Relaxed crystal structures

Na3FeF6 (P21/c), relaxed in r2SCAN+U:
{"group": "P2_1/c", "cell": {"a": 5.454, "b": 5.727, "c": 9.543, "beta": 124.15}, "sites": [["Na", "2a", 0, 0, 0], ["Na", "4e", 0.2237, 0.0622, 0.7437], ["Fe", "2d", 0.5, 0, 0.5], ["F", "4e", 0.1565, 0.1786, 0.4459], ["F", "4e", 0.2561, 0.7193, 0.4252], ["F", "4e", 0.3945, 0.059, 0.2717]]}

MnFeF6 (P21/c), relaxed in r2SCAN+U:
{"group": "P2_1/c", "cell": {"a": 7.313, "b": 5.041, "c": 5.437, "beta": 93.54}, "sites": [["Mn", "2a", 0, 0, 0], ["Fe", "2b", 0.5, 0, 0], ["F", "4e", 0.9392, 0.2047, 0.6688], ["F", "4e", 0.2476, 0.119, 0.0034], ["F", "4e", 0.5564, 0.3026, 0.8004]]}

NaMnFeF6 (P42nm), relaxed in r2SCAN+U:
{"group": "P4_2nm", "cell": {"a": 4.873, "c": 9.673}, "sites": [["Na", "2a", 0, 0, 0], ["Mn", "2a", 0, 0, 0.3302], ["Fe", "2a", 0, 0, 0.667], ["F", "4c", 0.3198, 0.3198, 0.0107], ["F", "4c", 0.3026, 0.3026, 0.3112], ["F", "4c", 0.2824, 0.2824, 0.6766]]}

NaCuFeF6 (Pc), relaxed in r2SCAN+U:
{"group": "Pn", "cell": {"a": 4.8, "b": 4.78, "c": 9.503, "beta": 92.37}, "sites": [["Na", "2a", 0, 0.2273, 0], ["Cu", "2a", 0.0042, 0.2555, 0.332], ["Fe", "2a", 0.0052, 0.269, 0.6685], ["F", "2a", 0.1731, 0.0913, 0.4991], ["F", "2a", 0.835, 0.4721, 0.5162], ["F", "2a", 0.8108, 0.4523, 0.1844], ["F", "2a", 0.2233, 0.0046, 0.1739], ["F", "2a", 0.319, 0.5249, 0.316], ["F", "2a", 0.7197, 0.9528, 0.3097]]}
